Relaxed structures from a DFT study of the Si adatom on Si-terminated fluorite CoSi2(311)

They can include metastable forms and reference structures, such as a clean host or a free molecule. Learned potentials proposed many of the starting structures, and made any amorphous part.

A slab (Co25Si61), relaxed in r2SCAN with the first 35 atoms held:
86
Lattice="9.3966 -6.233 0 9.3966 6.233 0 0 0 24" pbc="T T F"
Si 1.879 0.567 6.5
Si 5.638 0.567 6.5
Si 9.397 0.567 6.5
Si 13.155 0.567 6.5
Si 16.914 0.567 6.5
Si 3.759 -1.133 7.301
Si 7.517 -1.133 7.301
Si 11.276 -1.133 7.301
Si 15.035 -1.133 7.301
Si 9.397 5.1 7.301
Co 9.397 -5.1 7.702
Co 3.759 1.133 7.702
Co 7.517 1.133 7.702
Co 11.276 1.133 7.702
Co 15.035 1.133 7.702
Si 5.638 -2.833 8.103
Si 9.397 -2.833 8.103
Si 13.155 -2.833 8.103
Si 7.517 3.4 8.103
Si 11.276 3.4 8.103
Si 7.517 -4.533 8.904
Si 11.276 -4.533 8.904
Si 5.638 1.7 8.904
Si 9.397 1.7 8.904
Si 13.155 1.7 8.904
Co 3.759 -2.267 9.305
Co 7.517 -2.267 9.305
Co 11.276 -2.267 9.305
Co 15.035 -2.267 9.305
Co 9.397 3.966 9.305
Si 0 0 9.705
Si 3.759 0 9.705
Si 7.517 0 9.705
Si 11.276 0 9.705
Si 15.035 0 9.705
Si 5.641 -1.698 10.495
Si 9.396 -1.707 10.508
Si 13.156 -1.707 10.508
Si 7.515 4.535 10.495
Si 11.276 4.546 10.495
Co 1.879 0.574 10.902
Co 5.635 0.568 10.898
Co 9.395 0.567 10.908
Co 13.157 0.567 10.908
Co 16.916 0.568 10.898
Si 7.525 -3.399 11.307
Si 11.276 -3.391 11.308
Si 5.63 2.834 11.307
Si 9.397 2.832 11.309
Si 13.155 2.832 11.309
Si 9.398 -5.106 12.12
Si 3.757 1.127 12.12
Si 7.511 1.122 12.105
Si 11.276 1.14 12.093
Si 15.041 1.122 12.105
Co 5.642 -2.825 12.507
Co 9.388 -2.827 12.528
Co 13.164 -2.827 12.528
Co 7.513 3.408 12.507
Co 11.276 3.428 12.52
Si 5.641 -0.563 12.876
Si 9.401 -0.564 12.897
Si 13.152 -0.564 12.897
Si 16.911 -0.563 12.876
Si 1.879 -0.537 12.887
Si 3.768 -2.205 13.711
Si 7.525 -2.22 13.743
Si 11.276 -2.209 13.689
Si 15.027 -2.219 13.743
Si 9.387 4.028 13.71
Co 3.765 0.003 14.147
Co 7.512 0.003 14.147
Co 15.04 0.003 14.147
Co 18.787 0.003 14.146
Co 11.276 0.052 14.136
Si 7.485 2.249 14.414
Si 15.067 2.249 14.414
Si 11.276 2.266 14.416
Si 9.436 -3.96 14.482
Si 3.719 2.273 14.482
Si 5.623 0.631 15.112
Si 16.929 0.63 15.113
Si 9.38 0.716 15.103
Si 13.171 0.716 15.103
Si 1.879 0.509 15.22
Si 11.276 -3.394 15.958

A slab (Co25Si61), relaxed in r2SCAN with the first 35 atoms held:
86
Lattice="9.3966 -6.233 0 9.3966 6.233 0 0 0 24" pbc="T T F"
Si 1.879 0.567 6.5
Si 5.638 0.567 6.5
Si 9.397 0.567 6.5
Si 13.155 0.567 6.5
Si 16.914 0.567 6.5
Si 3.759 -1.133 7.301
Si 7.517 -1.133 7.301
Si 11.276 -1.133 7.301
Si 15.035 -1.133 7.301
Si 9.397 5.1 7.301
Co 9.397 -5.1 7.702
Co 3.759 1.133 7.702
Co 7.517 1.133 7.702
Co 11.276 1.133 7.702
Co 15.035 1.133 7.702
Si 5.638 -2.833 8.103
Si 9.397 -2.833 8.103
Si 13.155 -2.833 8.103
Si 7.517 3.4 8.103
Si 11.276 3.4 8.103
Si 7.517 -4.533 8.904
Si 11.276 -4.533 8.904
Si 5.638 1.7 8.904
Si 9.397 1.7 8.904
Si 13.155 1.7 8.904
Co 3.759 -2.267 9.305
Co 7.517 -2.267 9.305
Co 11.276 -2.267 9.305
Co 15.035 -2.267 9.305
Co 9.397 3.966 9.305
Si 0 0 9.705
Si 3.759 0 9.705
Si 7.517 0 9.705
Si 11.276 0 9.705
Si 15.035 0 9.705
Si 5.639 -1.663 10.458
Si 9.402 -1.7 10.486
Si 13.15 -1.7 10.486
Si 7.516 4.57 10.458
Si 11.276 4.485 10.557
Co 1.879 0.523 10.914
Co 5.619 0.599 10.918
Co 9.362 0.585 10.882
Co 13.19 0.585 10.882
Co 16.933 0.6 10.918
Si 7.61 -3.367 11.334
Si 11.276 -3.434 11.291
Si 9.384 2.844 11.329
Si 13.167 2.844 11.329
Si 5.546 2.866 11.334
Si 11.276 1.065 12.043
Si 9.421 -5.086 12.127
Si 3.735 1.147 12.127
Si 7.493 1.178 12.113
Si 15.059 1.178 12.112
Co 5.703 -2.786 12.429
Co 7.452 3.447 12.429
Co 9.497 -2.758 12.567
Co 13.055 -2.757 12.567
Co 11.276 3.309 12.661
Si 9.231 -0.538 12.826
Si 13.322 -0.537 12.827
Si 1.879 -0.619 12.905
Si 5.671 -0.545 12.894
Si 16.881 -0.545 12.894
Si 3.826 -2.239 13.727
Co 11.276 -0.669 13.663
Si 9.33 3.994 13.728
Si 7.511 -2.199 13.804
Si 15.041 -2.198 13.805
Co 3.778 -0.015 14.14
Co 9.377 6.218 14.14
Co 7.553 0.13 14.225
Co 14.999 0.13 14.225
Si 9.246 -4.023 14.448
Si 11.276 1.843 14.408
Si 3.909 2.21 14.448
Si 7.503 2.364 14.405
Si 15.049 2.364 14.405
Si 11.276 -2.76 14.487
Si 9.635 0.352 15.119
Si 12.918 0.353 15.119
Si 1.879 0.496 15.133
Si 5.637 0.454 15.195
Si 16.915 0.453 15.195
Si 11.277 -1.032 16.116

A slab (Co25Si61), relaxed in r2SCAN with the first 35 atoms held:
86
Lattice="9.3966 -6.233 0 9.3966 6.233 0 0 0 24" pbc="T T F"
Si 1.879 0.567 6.5
Si 5.638 0.567 6.5
Si 9.397 0.567 6.5
Si 13.155 0.567 6.5
Si 16.914 0.567 6.5
Si 3.759 -1.133 7.301
Si 7.517 -1.133 7.301
Si 11.276 -1.133 7.301
Si 15.035 -1.133 7.301
Si 9.397 5.1 7.301
Co 9.397 -5.1 7.702
Co 3.759 1.133 7.702
Co 7.517 1.133 7.702
Co 11.276 1.133 7.702
Co 15.035 1.133 7.702
Si 5.638 -2.833 8.103
Si 9.397 -2.833 8.103
Si 13.155 -2.833 8.103
Si 7.517 3.4 8.103
Si 11.276 3.4 8.103
Si 7.517 -4.533 8.904
Si 11.276 -4.533 8.904
Si 5.638 1.7 8.904
Si 9.397 1.7 8.904
Si 13.155 1.7 8.904
Co 3.759 -2.267 9.305
Co 7.517 -2.267 9.305
Co 11.276 -2.267 9.305
Co 15.035 -2.267 9.305
Co 9.397 3.966 9.305
Si 0 0 9.705
Si 3.759 0 9.705
Si 7.517 0 9.705
Si 11.276 0 9.705
Si 15.035 0 9.705
Si 5.641 -1.683 10.471
Si 9.396 -1.722 10.538
Si 13.156 -1.723 10.538
Si 11.276 4.524 10.477
Si 7.514 4.55 10.471
Co 9.394 0.543 10.912
Co 13.158 0.543 10.912
Co 1.879 0.589 10.896
Co 5.609 0.576 10.918
Co 16.943 0.576 10.918
Si 7.552 -3.393 11.31
Si 11.276 -3.384 11.319
Si 5.603 2.84 11.31
Si 9.39 2.806 11.272
Si 13.162 2.806 11.272
Si 9.419 -5.119 12.145
Si 3.736 1.114 12.145
Si 7.499 1.134 12.091
Si 11.276 1.093 12.123
Si 15.053 1.134 12.091
Co 5.66 -2.815 12.447
Co 7.495 3.418 12.447
Co 11.276 3.362 12.483
Co 9.405 -2.827 12.624
Co 13.147 -2.827 12.624
Si 1.879 -0.615 12.745
Si 5.575 -0.57 12.89
Si 16.977 -0.57 12.89
Si 9.372 -0.53 12.925
Si 13.18 -0.53 12.925
Si 3.803 -2.339 13.67
Si 7.473 -2.188 13.739
Si 15.079 -2.188 13.739
Si 11.276 -2.116 13.69
Si 9.352 3.894 13.67
Co 7.446 0.057 14.147
Co 15.106 0.057 14.147
Co 3.57 -0.154 14.198
Co 11.276 0.084 14.213
Co 9.585 6.079 14.197
Si 7.49 2.294 14.408
Si 15.062 2.294 14.408
Si 9.38 -4.097 14.47
Si 3.775 2.136 14.47
Si 11.277 2.353 14.5
Si 5.536 0.582 15.126
Si 17.016 0.581 15.125
Si 9.351 0.628 15.161
Si 13.202 0.628 15.161
Si 11.276 4.905 15.314
Si 1.879 1.112 15.627

A slab (Co25Si61), relaxed in r2SCAN with the first 35 atoms held:
86
Lattice="9.3966 -6.233 0 9.3966 6.233 0 0 0 24" pbc="T T F"
Si 1.879 0.567 6.5
Si 5.638 0.567 6.5
Si 9.397 0.567 6.5
Si 13.155 0.567 6.5
Si 16.914 0.567 6.5
Si 3.759 -1.133 7.301
Si 7.517 -1.133 7.301
Si 11.276 -1.133 7.301
Si 15.035 -1.133 7.301
Si 9.397 5.1 7.301
Co 9.397 -5.1 7.702
Co 3.759 1.133 7.702
Co 7.517 1.133 7.702
Co 11.276 1.133 7.702
Co 15.035 1.133 7.702
Si 5.638 -2.833 8.103
Si 9.397 -2.833 8.103
Si 13.155 -2.833 8.103
Si 7.517 3.4 8.103
Si 11.276 3.4 8.103
Si 7.517 -4.533 8.904
Si 11.276 -4.533 8.904
Si 5.638 1.7 8.904
Si 9.397 1.7 8.904
Si 13.155 1.7 8.904
Co 3.759 -2.267 9.305
Co 7.517 -2.267 9.305
Co 11.276 -2.267 9.305
Co 15.035 -2.267 9.305
Co 9.397 3.966 9.305
Si 0 0 9.705
Si 3.759 0 9.705
Si 7.517 0 9.705
Si 11.276 0 9.705
Si 15.035 0 9.705
Si 5.638 -1.707 10.508
Si 9.397 -1.707 10.508
Si 13.153 -1.699 10.495
Si 7.517 4.545 10.496
Si 11.279 4.535 10.495
Co 1.877 0.568 10.898
Co 5.637 0.567 10.908
Co 9.398 0.567 10.908
Co 13.158 0.568 10.898
Co 16.914 0.574 10.902
Si 7.517 -3.392 11.307
Si 11.268 -3.4 11.307
Si 5.638 2.832 11.309
Si 9.396 2.832 11.309
Si 13.163 2.833 11.307
Si 9.395 -5.106 12.12
Si 3.752 1.123 12.105
Si 7.517 1.139 12.094
Si 11.283 1.122 12.104
Si 15.036 1.127 12.12
Co 5.629 -2.828 12.528
Co 9.406 -2.828 12.528
Co 13.152 -2.825 12.506
Co 7.517 3.428 12.524
Co 11.28 3.408 12.505
Si 1.883 -0.563 12.876
Si 5.641 -0.565 12.896
Si 9.393 -0.565 12.896
Si 13.152 -0.563 12.876
Si 16.914 -0.537 12.888
Si 3.765 -2.22 13.742
Si 7.517 -2.21 13.687
Si 11.269 -2.22 13.742
Si 15.023 -2.204 13.712
Si 9.408 4.029 13.712
Co 0.006 0.003 14.146
Co 3.753 0.004 14.146
Co 7.517 0.049 14.134
Co 11.281 0.004 14.147
Co 15.028 0.003 14.147
Si 3.728 2.25 14.414
Si 11.307 2.25 14.414
Si 7.517 2.262 14.418
Si 9.357 -3.959 14.482
Si 15.073 2.274 14.482
Si 1.864 0.631 15.112
Si 13.171 0.631 15.113
Si 5.623 0.714 15.103
Si 9.412 0.714 15.103
Si 16.914 0.508 15.221
Si 7.517 -3.392 15.956

A slab (Co25Si61), relaxed in r2SCAN with the first 35 atoms held:
86
Lattice="9.3966 -6.233 0 9.3966 6.233 0 0 0 24" pbc="T T F"
Si 1.879 0.567 6.5
Si 5.638 0.567 6.5
Si 9.397 0.567 6.5
Si 13.155 0.567 6.5
Si 16.914 0.567 6.5
Si 3.759 -1.133 7.301
Si 7.517 -1.133 7.301
Si 11.276 -1.133 7.301
Si 15.035 -1.133 7.301
Si 9.397 5.1 7.301
Co 9.397 -5.1 7.702
Co 3.759 1.133 7.702
Co 7.517 1.133 7.702
Co 11.276 1.133 7.702
Co 15.035 1.133 7.702
Si 5.638 -2.833 8.103
Si 9.397 -2.833 8.103
Si 13.155 -2.833 8.103
Si 7.517 3.4 8.103
Si 11.276 3.4 8.103
Si 7.517 -4.533 8.904
Si 11.276 -4.533 8.904
Si 5.638 1.7 8.904
Si 9.397 1.7 8.904
Si 13.155 1.7 8.904
Co 3.759 -2.267 9.305
Co 7.517 -2.267 9.305
Co 11.276 -2.267 9.305
Co 15.035 -2.267 9.305
Co 9.397 3.966 9.305
Si 0 0 9.705
Si 3.759 0 9.705
Si 7.517 0 9.705
Si 11.276 0 9.705
Si 15.035 0 9.705
Si 5.636 -1.692 10.492
Si 9.398 -1.703 10.497
Si 13.155 -1.709 10.517
Si 7.516 4.53 10.498
Si 11.278 4.542 10.492
Co 1.88 0.575 10.899
Co 5.637 0.575 10.899
Co 9.39 0.563 10.907
Co 13.155 0.564 10.903
Co 16.921 0.563 10.908
Si 7.516 -3.406 11.307
Si 11.283 -3.386 11.31
Si 5.631 2.847 11.31
Si 9.397 2.827 11.306
Si 13.155 2.828 11.303
Si 9.404 -5.122 12.121
Si 3.759 1.136 12.118
Si 7.51 1.11 12.121
Si 11.273 1.125 12.097
Si 15.038 1.124 12.097
Co 5.638 -2.823 12.502
Co 9.385 -2.83 12.506
Co 13.155 -2.811 12.546
Co 7.53 3.403 12.508
Co 11.275 3.411 12.501
Si 1.889 -0.562 12.873
Si 5.629 -0.564 12.873
Si 9.382 -0.571 12.892
Si 16.929 -0.57 12.893
Si 13.155 -0.55 12.891
Si 3.758 -2.206 13.717
Si 7.514 -2.231 13.745
Si 9.4 4.004 13.743
Si 11.258 -2.224 13.76
Si 15.052 -2.224 13.76
Co 3.759 0.01 14.105
Co 11.26 0.019 14.135
Co 15.05 0.017 14.134
Co 0.019 -0.007 14.196
Co 7.5 -0.01 14.193
Si 9.485 -3.998 14.405
Si 7.431 2.233 14.407
Si 11.27 2.248 14.404
Si 15.041 2.246 14.404
Si 3.759 2.339 14.465
Si 13.156 0.622 15.123
Si 9.389 0.677 15.112
Si 16.92 0.675 15.113
Si 1.903 0.431 15.221
Si 5.617 0.437 15.218
Si 3.759 1.263 16.508
